Relaxed structures: P63/mmc Sr(0001) on Fm-3m Au(100)

8 cells of Sr(0001) on 15 of Au(100), with [11-20] along [011]; the film is strained by +2.0% and −1.8% in the plane and +0.0% along its normal. The learned potential PET-MAD placed the film on the substrate, for up to three pairs of terminations. DFT then relaxed up to 6 Å on each side of the interface, with the rest of the substrate held and the rest of the film rigid, and the same atoms of each slab alone.

The interface (Au90Sr32), relaxed in r2SCAN+rVV10:
122
Lattice="8.722 0 0 0 14.5368 0 0 0 38.4" pbc="T T F"
Au 1.456 1.448 7.509
Au 4.364 1.448 7.509
Au 7.271 1.448 7.509
Au 1.456 4.355 7.509
Au 4.364 4.355 7.509
Au 7.271 4.355 7.509
Au 1.456 7.262 7.509
Au 4.364 7.262 7.509
Au 7.271 7.262 7.509
Au 1.456 10.17 7.509
Au 4.364 10.17 7.509
Au 7.271 10.17 7.509
Au 1.456 13.077 7.509
Au 4.364 13.077 7.509
Au 7.271 13.077 7.509
Au 0.001 2.9 9.546
Au 2.908 2.9 9.546
Au 5.816 2.9 9.546
Au 0.001 5.807 9.546
Au 2.908 5.807 9.546
Au 5.816 5.807 9.546
Au 0.001 8.715 9.546
Au 2.908 8.715 9.546
Au 5.816 8.715 9.546
Au 0.001 11.622 9.546
Au 2.908 11.622 9.546
Au 5.816 11.622 9.546
Au 0.001 14.529 9.546
Au 2.908 14.529 9.546
Au 5.816 14.529 9.546
Au 1.46 1.457 11.614
Au 4.368 1.457 11.614
Au 7.275 1.457 11.614
Au 1.46 4.364 11.614
Au 4.368 4.364 11.614
Au 7.275 4.364 11.614
Au 1.46 7.271 11.614
Au 4.368 7.271 11.614
Au 7.275 7.271 11.614
Au 1.46 10.179 11.614
Au 4.368 10.179 11.614
Au 7.275 10.179 11.614
Au 1.46 13.086 11.614
Au 4.368 13.086 11.614
Au 7.275 13.086 11.614
Au 0.028 2.888 13.599
Au 2.932 2.872 13.643
Au 5.8 2.884 13.616
Au 2.896 5.843 13.599
Au 5.846 5.849 13.618
Au 8.712 5.86 13.642
Au 0.01 8.802 13.657
Au 2.917 8.8 13.676
Au 5.799 8.808 13.651
Au 0.005 11.643 13.744
Au 2.911 11.625 13.745
Au 5.82 11.633 13.724
Au 0.002 14.469 13.675
Au 2.91 14.465 13.657
Au 5.846 14.457 13.652
Au 4.409 1.293 15.632
Au 1.443 1.402 15.625
Au 7.279 1.445 15.605
Au 7.303 4.285 15.575
Au 1.465 4.369 15.608
Au 4.344 4.45 15.579
Au 1.473 7.327 15.625
Au 4.366 7.29 15.602
Au 7.24 7.439 15.645
Au 7.237 10.227 15.78
Au 4.399 13.035 15.787
Au 1.477 10.171 15.867
Au 1.438 13.095 15.863
Au 4.281 10.162 15.97
Au 7.35 13.103 15.977
Au 3.018 2.816 17.428
Au 8.632 5.902 17.441
Au 5.812 2.979 17.596
Au 5.84 5.762 17.59
Au 5.886 0.156 17.885
Au 8.684 0.6 17.888
Au 2.956 8.068 17.895
Au 5.737 8.579 17.895
Au 5.816 11.616 17.947
Au 0.002 11.361 17.973
Au 2.903 11.905 17.98
Au 2.855 0.145 18.092
Au 0.079 8.58 18.097
Au 0.205 3.316 18.173
Au 2.686 5.363 18.241
Sr 2.396 9.87 20.13
Sr 0.567 13.366 20.143
Sr 6.934 2.267 20.245
Sr 4.72 6.415 20.249
Sr 2.482 2.542 20.279
Sr 0.441 6.188 20.292
Sr 6.997 9.916 20.295
Sr 4.668 13.324 20.291
Sr 0.386 1.416 23.933
Sr 4.724 1.412 23.937
Sr 2.577 5.068 23.929
Sr 6.919 5.053 23.89
Sr 0.382 8.694 23.914
Sr 4.732 8.729 23.909
Sr 2.549 12.315 23.926
Sr 6.948 12.355 23.919
Sr 2.571 2.494 27.414
Sr 6.932 2.494 27.414
Sr 0.391 6.128 27.414
Sr 4.752 6.128 27.414
Sr 2.571 9.762 27.414
Sr 6.932 9.762 27.414
Sr 0.391 13.396 27.414
Sr 4.752 13.396 27.414
Sr 0.399 1.382 30.852
Sr 4.76 1.382 30.852
Sr 2.579 5.016 30.852
Sr 6.94 5.016 30.852
Sr 0.399 8.65 30.852
Sr 4.76 8.65 30.852
Sr 2.579 12.285 30.852
Sr 6.94 12.285 30.852

The strained slab of P63/mmc Sr(0001) alone (Sr32), relaxed in r2SCAN+rVV10:
32
Lattice="8.722 0 0 0 14.5368 0 0 0 24" pbc="T T F"
Sr 2.571 2.535 6.802
Sr 6.93 2.533 6.801
Sr 0.388 6.167 6.8
Sr 4.749 6.169 6.801
Sr 2.566 9.804 6.803
Sr 6.93 9.802 6.802
Sr 0.391 13.435 6.801
Sr 4.75 13.437 6.804
Sr 0.385 1.424 10.239
Sr 4.744 1.424 10.241
Sr 2.566 5.058 10.24
Sr 6.925 5.057 10.239
Sr 0.383 8.69 10.241
Sr 4.744 8.694 10.239
Sr 2.565 12.325 10.242
Sr 6.929 12.327 10.24
Sr 2.565 2.429 13.762
Sr 6.926 2.429 13.762
Sr 0.384 6.063 13.762
Sr 4.745 6.063 13.762
Sr 2.565 9.697 13.762
Sr 6.926 9.697 13.762
Sr 0.384 13.332 13.762
Sr 4.745 13.332 13.762
Sr 0.392 1.318 17.2
Sr 4.753 1.318 17.2
Sr 2.573 4.952 17.2
Sr 6.934 4.952 17.2
Sr 0.392 8.586 17.2
Sr 4.753 8.586 17.2
Sr 2.573 12.22 17.2
Sr 6.934 12.22 17.2
